Relaxed structures from a DFT study of these cases:
- a Ga vacancy with added 3 H near the interface of amorphous Al2O3 on amorphous InGaZnO4
- a Ga vacancy near the interface of amorphous Al2O3 on amorphous InGaZnO4

They can include metastable forms and reference structures, such as a clean host or a free molecule. Learned potentials proposed many of the starting structures, and made any amorphous part.

A periodic cell (Al52Ga19In20O158Zn20, charge -3), relaxed in r2SCAN:
269
Lattice="11 0 0 0 11 0 0 0 25.6374" pbc="T T T"
O 7.59 9.479 0.244
Ga 8.312 3.749 0.299
O 0.301 9.916 0.258
In 2.581 3.939 0.485
Zn 6.873 0.229 0.638
Zn 3.622 0.517 0.711
O 5.746 7.181 0.696
Ga 5.703 5.286 1.099
O 8.969 5.335 1.075
In 10.95 6.137 1.145
In 3.599 7.51 1.095
O 1.399 7.702 1.124
In 9.428 9.095 1.093
O 5.857 3.218 1.186
O 3.845 5.385 1.302
O 3.07 2.2 1.626
O 9.085 2.669 1.595
Zn 10.987 2.878 1.644
O 3.361 9.749 1.569
O 0.411 0.963 1.747
Zn 1.495 9.622 1.86
O 5.624 0.307 2.174
O 0.914 4.47 2.172
O 9.68 7.509 2.543
Ga 5.814 2.075 2.577
O 8.855 10.526 2.584
O 6.403 5.529 2.891
Zn 8.449 5.789 2.945
Ga 10.431 0.288 3.145
O 4.343 7.69 3.108
Ga 2.855 1.991 3.423
Zn 8.849 2.818 3.511
O 0.454 9.7 3.518
In 4.353 9.878 3.451
O 1.138 6.722 3.702
O 7.185 1.946 3.794
O 4.608 2.641 3.889
Zn 5.019 4.66 4.021
Ga 1.347 4.864 3.952
Ga 10.787 7.942 3.974
O 2.901 0.297 4.073
O 9.297 4.523 4.23
O 1.636 2.974 4.339
Zn 2.96 7.092 4.347
In 6.075 7.334 4.331
O 6.176 9.403 4.305
In 7.577 10.915 4.365
O 10.084 1.472 4.482
O 3.211 5.141 4.541
O 7.951 6.901 5.061
Zn 1.658 10.127 5.072
O 3.055 8.823 5.167
Ga 5.621 2.342 5.564
Zn 0.044 2.862 5.616
O 6.155 4.132 5.568
O 0.794 4.865 5.834
O 10.688 8.076 5.761
O 8.918 10.149 5.764
O 6.49 0.817 5.992
In 8.309 4.974 5.981
O 5.014 6.792 6.096
In 2.709 3.941 6.308
O 4.014 2.232 6.539
Zn 0.336 6.5 6.744
In 8.747 8.239 6.708
O 0.929 10.642 6.792
In 9.9 0.512 6.99
O 9.622 2.642 7.031
In 3.891 8.273 7.027
O 1.386 2.474 7.141
Zn 2.699 0.801 7.174
Zn 5.587 5.31 7.34
O 9.467 6.258 7.37
O 4.097 10.334 7.482
O 1.748 7.623 7.661
O 6.969 8.787 7.72
O 7.444 4.497 7.8
In 6.253 10.836 7.804
O 3.876 4.456 7.95
Ga 0.804 9.212 8.008
O 8.284 0.446 8.368
In 7.97 2.612 8.544
O 5.935 1.982 8.585
Ga 4.228 2.7 8.557
O 10.079 8.994 8.645
In 0.211 3.085 8.772
Zn 8.643 5.527 9.033
O 10.825 0.991 9.128
O 3.188 1.195 9.095
O 4.184 8.235 9.105
O 5.801 6.003 9.188
In 6.358 8.005 9.541
O 1.883 9.716 9.474
Ga 3.823 10.064 9.535
O 9.456 3.829 9.643
Zn 2.151 7.537 9.667
O 5.636 10.499 9.864
Zn 1.511 0.581 9.978
O 1.558 4.022 10.027
O 8.277 6.996 10.201
In 9.232 0.212 10.33
Ga 4.604 5.246 10.323
Ga 9.818 8.036 10.325
O 4.368 3.393 10.395
O 0.324 6.995 10.4
Zn 5.9 1.442 10.533
O 7.841 1.829 10.609
O 3.146 6.39 10.819
Ga 2.69 3.11 11.235
O 9.004 9.429 11.36
O 2.053 1.448 11.574
O 6.096 8.297 11.589
O 3.631 9.418 11.646
In 9.14 3.044 11.721
In 1.08 5.463 11.703
Ga 4.414 7.481 11.884
O 5.397 5.778 11.969
O 10.128 1.018 12.09
Zn 7.344 6.431 12.074
Zn 5.449 10.124 12.229
O 5.227 1.079 12.257
O 10.991 3.619 12.33
O 8.139 4.689 12.492
O 2.714 4.27 12.64
Ga 0.804 1.145 12.873
O 0.998 8.149 13.103
Ga 2.519 9.12 13.198
Ga 8.349 9.409 13.19
Zn 4.371 4.835 13.443
O 8.261 7.596 13.391
O 3.656 7.502 13.487
Ga 6.037 1.903 13.627
O 0.287 5.64 13.637
O 7.908 2.167 13.665
O 1.637 10.757 13.743
O 6.755 10.264 13.834
O 5.886 3.7 13.968
Al 0.001 3.972 14.128
Al 7.709 4.059 14.086
O 0.516 2.174 14.376
Al 0.708 7.1 14.443
O 9.563 10.172 14.397
In 9.404 1.261 14.902
O 9.371 3.726 14.945
Al 8.501 6.99 15.03
O 7.433 5.562 15.068
O 3.161 9.272 15.112
O 5.455 1.344 15.333
O 4.138 5.613 15.3
O 10.221 7.447 15.33
Al 3.777 7.528 15.304
O 2.023 6.751 15.549
O 5.663 7.524 15.492
Al 1.935 10.456 15.481
Al 6.388 10.819 15.539
O 3.097 3.314 15.744
Al 9.855 9.122 15.822
O 0.761 4.21 15.861
Al 5.808 5.768 15.924
Al 2.489 5.029 15.971
Al 1.392 2.485 16.068
O 8.175 8.422 16.129
O 7.943 0.34 16.248
O 2.216 0.96 16.27
Al 4.681 2.724 16.316
O 0.454 9.771 16.309
O 10.541 1.932 16.667
O 5.609 9.78 16.741
Al 9.732 3.617 16.786
O 5.777 4.099 16.756
Al 6.581 8.195 16.893
O 8.048 2.846 17.315
O 8.99 5.139 17.35
O 3.877 7.694 17.31
O 6.648 6.35 17.498
Al 7.319 4.468 17.624
Al 7.913 1.184 17.803
O 2.462 5.23 17.766
Al 4.223 9.338 17.758
O 2.76 10.201 17.771
O 4.341 1.913 17.856
O 1.61 2.596 18.039
Al 0.983 9.63 18.028
Al 2.675 1.059 18.099
Al 2.68 6.888 18.303
O 1.335 7.979 18.504
Al 10.916 1.81 18.617
O 10.434 3.557 18.563
O 10.211 9.154 18.606
O 6.51 0.546 18.663
Al 1.199 4.306 18.683
O 6.817 8.537 18.686
O 0.87 0.226 18.837
O 9.32 0.877 18.828
O 0.206 5.782 19.065
Al 9.487 5.094 19.184
Al 7.244 6.812 19.163
Al 10.695 7.499 19.287
Al 5.139 1.547 19.429
O 7.461 4.761 19.399
O 8.973 6.875 19.428
O 4.593 9.368 19.606
Al 9.498 10.347 19.674
Al 6.411 9.988 19.754
O 3.371 0.948 19.869
O 3.443 6.752 19.914
O 1.984 4.207 20.344
O 5.963 6.443 20.38
O 0.496 1.931 20.456
O 5.973 2.829 20.456
O 8.005 10.184 20.521
Al 0.99 0.218 20.717
Al 4.84 7.798 20.706
Al 6.188 4.664 20.769
O 5.584 0.38 20.878
O 9.769 4.717 20.946
O 2.108 9.791 20.867
Al 3.793 10.529 20.896
O 0.111 7.571 21.029
Al 2.973 5.5 21.05
O 10.451 10.418 21.117
Al 1.351 3.002 21.481
O 6.188 8.81 21.489
O 4.404 4.625 21.662
Al 0.039 5.83 21.746
Al 6.598 1.686 21.794
Al 1.682 8.196 21.773
O 3.618 8.19 22.015
O 1.808 6.281 22.122
Al 7.603 9.623 22.132
O 8.274 2.342 22.242
O 7.205 4.864 22.317
Al 8.882 4.187 22.373
O 2.736 2.454 22.519
O 1.027 0.483 22.557
O 0.462 3.963 22.628
O 3.885 10.918 22.739
Al 4.172 3.397 22.912
Al 10.63 10.26 22.885
O 7.015 0.114 23.015
O 9.07 9.089 23.004
O 5.642 2.436 23.12
O 9.822 5.961 23.088
Al 2.505 0.849 23.321
O 0.791 8.879 23.297
Al 4.165 7.902 23.64
Al 6.604 5.756 23.724
O 5.051 6.439 23.688
Al 5.368 10.813 23.704
Al 9.302 7.475 23.764
Al 8.7 1.706 23.86
O 10.011 0.535 24.201
O 9.325 3.539 24.196
O 7.607 7.162 24.21
Al 0.115 3.931 24.311
O 5.38 9.122 24.269
O 4.082 3.498 24.684
O 2.848 8.041 24.772
O 2.189 0.534 24.989
Al 5.728 2.656 25.013
Al 1.066 8.401 25.023
O 6.71 4.597 25.106
O 5.193 0.825 25.159
O 7.508 1.949 25.176
O 1.006 5.144 25.206
O 10.274 7.681 25.241
Al 6.577 8.21 25.218
O 0.6 2.578 25.344
Al 0.477 0.745 25.515

A periodic cell (Al52Ga19In20O158Zn20, charge -1), relaxed in r2SCAN:
269
Lattice="11 0 0 0 11 0 0 0 25.6374" pbc="T T T"
O 7.594 9.491 0.237
Ga 8.306 3.761 0.327
O 0.297 9.936 0.261
In 2.582 3.959 0.503
Zn 6.939 0.256 0.666
Zn 3.566 0.548 0.69
O 5.738 7.192 0.665
Ga 5.711 5.308 1.09
O 8.996 5.328 1.107
In 3.609 7.527 1.066
O 1.417 7.734 1.128
In 9.435 9.106 1.067
O 5.871 3.231 1.181
In 10.973 6.156 1.17
O 3.856 5.401 1.308
O 3.106 2.211 1.639
O 9.091 2.656 1.604
Zn 10.992 2.899 1.648
O 3.386 9.809 1.586
O 0.43 0.984 1.761
Zn 1.511 9.656 1.841
O 0.957 4.466 2.162
O 5.85 0.286 2.338
O 9.683 7.543 2.525
O 8.856 10.591 2.502
Ga 5.852 2.111 2.576
O 6.43 5.542 2.868
Zn 8.486 5.812 2.976
Ga 10.429 0.299 3.133
O 4.37 7.695 3.067
Ga 2.886 2.016 3.436
Zn 8.905 2.852 3.518
O 0.457 9.72 3.492
In 4.336 9.875 3.478
O 1.104 6.7 3.651
O 7.212 2.076 3.819
O 4.639 2.678 3.882
Ga 10.795 7.965 3.945
Zn 5.044 4.689 3.995
Ga 1.373 4.86 3.951
O 2.945 0.344 4.142
O 9.416 4.528 4.248
Zn 2.93 7.097 4.213
In 7.465 10.913 4.161
O 1.662 2.998 4.338
In 6.096 7.319 4.303
O 6.103 9.38 4.426
O 10.146 1.456 4.527
O 3.248 5.175 4.536
O 8.004 6.878 4.972
Zn 1.656 10.146 5.04
O 3.013 8.8 5.075
Ga 5.744 2.414 5.5
O 6.23 4.21 5.542
O 8.851 10.094 5.542
Zn 0.136 2.949 5.634
O 10.74 8.109 5.734
O 6.585 0.866 5.902
O 0.889 4.912 5.864
In 8.341 4.974 5.957
O 5.101 6.786 6.11
In 2.817 4.065 6.361
O 4.146 2.346 6.543
In 9.868 0.525 6.632
In 8.788 8.233 6.607
Zn 0.374 6.54 6.735
O 0.91 10.704 6.737
In 3.906 8.268 6.899
Zn 2.744 0.914 7.036
O 9.735 2.644 7.028
O 1.514 2.539 7.133
O 4.106 10.377 7.228
O 9.497 6.253 7.329
Zn 5.712 5.381 7.388
O 1.817 7.666 7.603
O 7.047 8.773 7.643
In 6.413 10.82 7.627
O 7.494 4.463 7.807
Ga 0.863 9.264 7.938
O 4.015 4.531 8.023
O 8.464 0.383 8.228
O 6.104 1.945 8.543
In 8.113 2.552 8.51
Ga 4.412 2.696 8.488
O 10.161 8.903 8.549
In 0.287 3.014 8.775
O 3.309 1.172 9.037
Zn 8.689 5.502 8.99
O 4.24 8.309 8.996
Ga 3.897 10.217 9.14
O 10.977 0.993 9.242
O 5.943 6.092 9.315
O 2.002 9.719 9.406
In 6.371 8.149 9.496
Zn 2.315 7.578 9.598
O 5.686 10.502 9.604
O 9.513 3.792 9.667
Zn 1.638 0.538 10.03
O 1.718 3.787 10.061
Ga 4.618 5.237 10.245
O 8.389 6.983 10.187
Ga 10.044 7.839 10.161
In 9.413 10.992 10.182
O 4.56 3.373 10.302
O 0.533 6.801 10.306
Zn 6.065 1.296 10.476
O 8.039 1.585 10.564
O 3.203 6.37 10.796
Ga 3.015 2.893 11.197
O 9.878 9.284 11.289
O 6.619 9.014 11.416
O 2.255 1.308 11.648
In 1.298 5.249 11.57
In 9.086 2.938 11.711
Zn 7.269 6.129 11.746
O 3.787 9.221 11.889
O 5.304 5.597 12.009
O 5.197 1.256 12.136
Ga 4.404 7.318 12.107
O 10.355 0.627 12.197
O 6.314 7.818 12.229
O 10.988 3.325 12.354
Zn 5.364 10.27 12.436
O 8.202 4.663 12.462
O 2.795 4.039 12.604
Ga 0.882 1.494 12.824
Ga 10.66 9.861 12.933
O 0.756 8.31 13.261
Ga 2.537 9.063 13.279
Zn 4.382 4.591 13.515
O 0.462 5.531 13.485
O 3.325 7.293 13.548
O 8.015 2.142 13.617
Ga 6.078 1.71 13.705
O 1.39 10.7 13.723
O 5.964 3.584 13.967
O 6.319 10.76 14.028
Al 10.984 3.941 14.134
Al 7.704 4.064 14.07
Al 0.636 6.968 14.436
O 9.577 10.085 14.428
O 0.58 2.224 14.455
O 9.353 3.837 14.915
In 9.292 1.129 14.963
O 7.364 5.575 15.055
O 3.056 9.249 15.106
O 4.056 5.568 15.317
O 10.102 7.232 15.28
Al 3.654 7.473 15.37
O 5.532 7.535 15.524
Al 1.801 10.415 15.523
O 5.358 1.543 15.555
O 1.896 6.727 15.619
Al 6.163 10.99 15.743
O 2.98 3.326 15.823
Al 9.767 8.954 15.772
O 0.633 4.231 15.942
Al 5.734 5.778 15.906
Al 2.398 5.024 16.037
Al 8.604 6.491 15.983
Al 1.327 2.474 16.126
O 7.841 0.318 16.323
O 2.111 0.92 16.303
O 8.204 8.254 16.324
O 0.365 9.622 16.334
Al 4.548 2.803 16.477
O 10.445 1.909 16.646
Al 9.736 3.623 16.733
O 5.48 9.781 16.814
O 5.657 4.174 16.861
Al 6.501 8.247 16.876
O 8.957 5.224 17.205
O 8.013 2.89 17.269
O 3.774 7.664 17.338
O 6.722 6.364 17.447
Al 7.233 4.443 17.643
Al 7.84 1.231 17.841
O 2.404 5.214 17.82
Al 4.12 9.298 17.838
O 2.663 10.165 17.79
O 4.18 1.969 17.99
O 1.489 2.592 18.062
Al 0.89 9.594 18.076
Al 2.557 1.022 18.164
Al 2.612 6.864 18.376
O 10.3 3.579 18.539
O 1.278 7.957 18.58
O 6.415 0.586 18.666
Al 10.822 1.825 18.657
Al 1.124 4.307 18.718
O 6.727 8.542 18.687
O 10.164 9.144 18.7
O 0.79 0.233 18.837
O 9.241 0.907 18.861
O 0.118 5.772 19.047
Al 7.198 6.858 19.166
Al 9.43 5.079 19.288
O 7.49 4.726 19.383
O 8.92 6.859 19.425
Al 10.649 7.49 19.362
Al 5.035 1.537 19.505
O 4.525 9.345 19.639
Al 9.44 10.373 19.711
Al 6.34 9.999 19.773
O 3.249 0.888 19.948
O 3.411 6.734 19.958
O 5.925 6.4 20.334
O 1.916 4.222 20.372
O 0.43 1.955 20.461
O 5.946 2.814 20.48
O 7.938 10.205 20.527
Al 0.955 0.232 20.726
Al 4.815 7.772 20.726
Al 6.159 4.64 20.786
O 5.515 0.36 20.896
O 2.014 9.759 20.878
O 9.756 4.704 21.005
Al 3.713 10.455 20.965
Al 2.944 5.481 21.093
O 0.061 7.512 21.094
O 10.396 10.462 21.143
Al 1.314 2.992 21.509
O 6.18 8.764 21.473
O 4.383 4.603 21.669
Al 6.576 1.657 21.821
Al 0.044 5.789 21.846
Al 1.636 8.189 21.805
O 3.601 8.259 22.01
Al 7.567 9.611 22.143
O 1.814 6.295 22.176
O 8.244 2.345 22.268
O 7.174 4.872 22.319
Al 8.842 4.187 22.422
O 2.715 2.466 22.529
O 1.001 0.516 22.553
O 0.473 3.993 22.66
O 3.85 10.916 22.786
Al 4.157 3.389 22.935
Al 10.601 10.278 22.901
O 6.972 0.105 23.012
O 9.046 9.093 23.007
O 5.611 2.401 23.145
O 9.796 5.937 23.148
Al 2.475 0.868 23.328
O 0.766 8.902 23.307
O 5.024 6.456 23.634
Al 4.156 7.932 23.632
Al 6.578 5.777 23.726
Al 5.342 10.837 23.748
Al 9.289 7.48 23.776
Al 8.701 1.727 23.883
O 9.998 0.544 24.219
O 9.316 3.539 24.213
O 7.589 7.178 24.202
Al 0.101 3.961 24.342
O 5.374 9.135 24.267
O 4.077 3.498 24.703
O 2.842 8.074 24.764
O 2.155 0.553 24.99
Al 5.72 2.652 25.032
Al 1.059 8.42 25.027
O 6.712 4.62 25.108
O 5.198 0.82 25.234
O 7.503 1.954 25.189
O 1.01 5.171 25.218
O 10.278 7.689 25.243
Al 6.578 8.236 25.212
O 0.589 2.598 25.354
Al 0.453 0.766 25.527

A periodic cell (Al52Ga19In20O158Zn20, charge -1), relaxed in r2SCAN:
269
Lattice="11 0 0 0 11 0 0 0 25.6374" pbc="T T T"
O 7.57 9.479 0.221
Ga 8.299 3.749 0.317
O 0.279 9.922 0.253
In 2.562 3.947 0.494
Zn 6.938 0.248 0.677
Zn 3.549 0.536 0.684
O 5.71 7.187 0.668
In 9.409 9.086 1.048
Ga 5.69 5.294 1.075
O 8.961 5.33 1.088
In 3.575 7.503 1.07
O 1.39 7.719 1.135
O 5.85 3.219 1.175
In 10.946 6.143 1.168
O 3.836 5.381 1.31
O 3.092 2.2 1.636
O 9.103 2.656 1.594
O 3.349 9.8 1.585
O 0.413 0.971 1.749
Zn 0.007 2.899 1.668
Zn 1.473 9.636 1.846
O 0.946 4.491 2.165
O 5.818 0.274 2.343
O 9.655 7.539 2.522
O 8.797 10.59 2.455
Ga 5.799 2.106 2.574
O 6.384 5.532 2.855
Zn 8.446 5.81 2.951
Ga 10.373 0.283 3.085
O 4.293 7.67 3.08
Ga 2.843 2.018 3.433
Zn 8.867 2.852 3.498
O 0.405 9.713 3.496
In 4.281 9.861 3.476
O 1.05 6.691 3.717
O 7.175 2.068 3.803
O 4.593 2.668 3.887
Zn 4.964 4.681 3.982
Ga 1.328 4.844 3.99
Ga 10.736 7.962 3.971
O 2.92 0.35 4.147
In 7.383 10.904 4.127
O 9.392 4.533 4.209
O 1.549 2.968 4.26
Zn 2.872 7.085 4.262
In 6.042 7.291 4.263
O 6.036 9.357 4.438
O 10.085 1.427 4.489
O 3.19 5.154 4.614
O 7.948 6.861 4.939
Zn 1.615 10.184 5.03
O 2.966 8.821 5.085
Ga 5.721 2.426 5.503
O 6.202 4.223 5.475
O 8.755 10.029 5.476
Zn 0.168 2.875 5.65
O 10.643 8.093 5.767
O 6.559 0.866 5.912
O 0.85 4.876 5.918
In 8.307 4.942 5.912
O 5.096 6.807 6.114
In 9.794 0.495 6.487
In 2.774 4.105 6.525
O 4.165 2.388 6.594
In 8.659 8.187 6.569
O 0.824 10.712 6.705
Zn 0.285 6.518 6.753
In 3.907 8.3 6.88
O 9.731 2.609 7.005
Zn 2.806 0.932 7.077
O 1.523 2.464 7.121
O 9.383 6.245 7.33
O 4.143 10.383 7.292
Zn 5.726 5.397 7.365
O 1.775 7.665 7.568
In 6.354 10.78 7.639
O 7.438 4.354 7.717
O 7.048 8.761 7.785
Ga 0.893 9.297 7.919
O 8.451 0.357 8.122
O 4.102 4.543 8.081
In 8.076 2.482 8.49
O 6.102 1.815 8.608
Ga 4.455 2.698 8.558
In 0.178 3.095 8.723
O 10.234 9.037 8.697
Zn 8.506 5.442 8.973
O 4.191 8.268 8.971
O 3.398 1.175 9.09
Ga 3.863 10.181 9.246
O 6.155 6.042 9.325
O 1.989 9.849 9.333
O 10.932 1.17 9.496
Zn 2.417 7.397 9.477
O 1.548 4.247 9.597
O 9.317 3.723 9.675
In 6.27 8.162 9.666
O 5.69 10.372 9.741
Zn 1.68 0.681 9.986
In 9.416 10.875 9.957
O 9.069 6.784 10.247
O 4.687 3.367 10.338
Ga 4.805 5.204 10.297
Ga 10.452 8.022 10.314
Zn 6.139 1.14 10.543
O 0.866 6.991 10.545
O 8.064 1.386 10.616
O 3.362 6.289 10.737
O 7.991 7.529 10.93
O 10.084 9.499 11.353
In 1.409 5.077 11.474
O 2.223 1.414 11.64
Ga 3.657 2.546 11.674
In 9.091 2.845 11.71
O 5.876 8.341 11.747
O 3.514 9.463 11.808
Zn 7.223 6.157 12.04
Ga 4.32 7.389 11.992
O 5.375 5.721 12.1
O 5.078 1.402 12.153
O 10.996 3.39 12.283
O 2.974 3.986 12.544
O 8.181 4.592 12.454
Zn 5.25 10.033 12.538
O 10.203 0.851 12.733
Ga 0.905 1.605 12.859
Ga 10.668 9.972 13.079
O 0.722 8.377 13.343
Ga 2.465 9.137 13.274
O 0.65 5.541 13.451
O 3.354 7.394 13.507
Zn 4.384 4.762 13.573
O 7.9 2.161 13.661
Ga 6.021 1.767 13.757
O 1.361 10.778 13.796
O 5.912 3.636 13.992
O 6.213 10.797 13.957
Al 0.042 4.015 14.092
Al 7.702 4.034 14.07
O 0.949 2.515 14.393
Al 0.679 6.976 14.419
O 9.496 9.98 14.496
O 9.404 3.852 14.848
In 9.268 1.073 14.857
O 7.38 5.588 15.022
O 3.094 9.307 15.091
O 4.07 5.644 15.336
O 10.143 7.176 15.292
Al 3.684 7.534 15.344
O 5.579 7.572 15.496
O 5.316 1.543 15.556
O 1.93 6.787 15.622
Al 1.839 10.447 15.572
Al 6.13 10.986 15.706
Al 9.816 8.894 15.822
O 3.016 3.411 15.886
Al 5.759 5.809 15.913
O 0.618 4.302 16.045
Al 8.636 6.465 15.971
Al 1.381 2.536 16.12
Al 2.399 5.088 16.07
O 7.797 0.321 16.259
O 2.154 0.969 16.313
O 0.403 9.614 16.346
O 8.248 8.21 16.362
O 10.482 1.905 16.498
Al 4.561 2.835 16.496
Al 9.786 3.619 16.674
O 5.684 4.188 16.844
O 5.498 9.787 16.806
Al 6.534 8.254 16.878
O 8.029 2.871 17.218
O 8.948 5.196 17.186
O 3.811 7.685 17.335
O 6.715 6.372 17.445
Al 7.258 4.417 17.629
Al 7.847 1.215 17.786
O 2.435 5.248 17.849
Al 4.143 9.316 17.838
O 2.679 10.176 17.765
O 4.2 1.992 18.002
O 1.49 2.598 18.068
Al 0.911 9.59 18.084
Al 2.575 1.042 18.162
Al 2.653 6.893 18.384
O 10.29 3.55 18.511
O 1.302 7.96 18.601
O 6.433 0.589 18.66
Al 10.838 1.821 18.655
Al 1.118 4.325 18.677
O 6.742 8.552 18.687
O 10.174 9.129 18.683
O 0.807 0.231 18.834
O 9.263 0.879 18.79
O 0.094 5.767 18.99
Al 7.201 6.859 19.155
Al 9.426 5.06 19.266
Al 10.651 7.475 19.348
O 7.493 4.707 19.369
O 8.919 6.847 19.419
Al 5.054 1.538 19.504
O 4.535 9.352 19.638
Al 9.446 10.365 19.687
Al 6.352 10.007 19.769
O 3.263 0.887 19.94
O 3.431 6.746 19.971
O 5.939 6.4 20.333
O 1.888 4.243 20.36
O 0.425 1.947 20.46
O 5.952 2.813 20.483
O 7.949 10.22 20.523
Al 0.957 0.226 20.723
Al 4.83 7.774 20.734
Al 6.165 4.637 20.775
O 5.526 0.361 20.893
O 2.02 9.757 20.872
O 9.766 4.692 20.987
Al 3.718 10.456 20.962
Al 2.944 5.48 21.084
O 0.07 7.492 21.077
O 10.4 10.447 21.126
Al 1.304 3.002 21.492
O 6.192 8.768 21.469
O 4.38 4.597 21.658
Al 6.577 1.658 21.821
Al 0.049 5.779 21.84
Al 1.64 8.183 21.796
O 3.606 8.268 22.012
Al 7.574 9.619 22.137
O 1.821 6.293 22.178
O 8.244 2.341 22.262
O 7.175 4.865 22.31
Al 8.847 4.188 22.41
O 0.996 0.503 22.547
O 2.704 2.465 22.512
O 0.466 3.989 22.659
O 3.851 10.924 22.78
Al 4.148 3.382 22.924
Al 10.599 10.268 22.889
O 6.973 0.104 23.017
O 9.046 9.086 22.999
O 5.605 2.397 23.143
O 9.782 5.93 23.128
Al 2.468 0.868 23.32
O 0.76 8.89 23.298
O 5.018 6.452 23.631
Al 4.139 7.923 23.635
Al 6.57 5.765 23.717
Al 5.338 10.832 23.748
Al 9.274 7.469 23.764
Al 8.692 1.719 23.878
O 9.992 0.539 24.21
O 9.31 3.533 24.209
O 7.576 7.167 24.199
Al 0.094 3.948 24.341
O 5.353 9.129 24.264
O 4.06 3.487 24.694
O 2.822 8.053 24.767
O 2.144 0.543 24.98
Al 5.707 2.644 25.028
Al 1.041 8.406 25.022
O 6.691 4.607 25.099
O 5.191 0.811 25.237
O 7.497 1.95 25.189
O 0.991 5.168 25.213
O 10.264 7.674 25.232
Al 6.553 8.221 25.204
O 0.589 2.592 25.357
Al 0.441 0.757 25.518
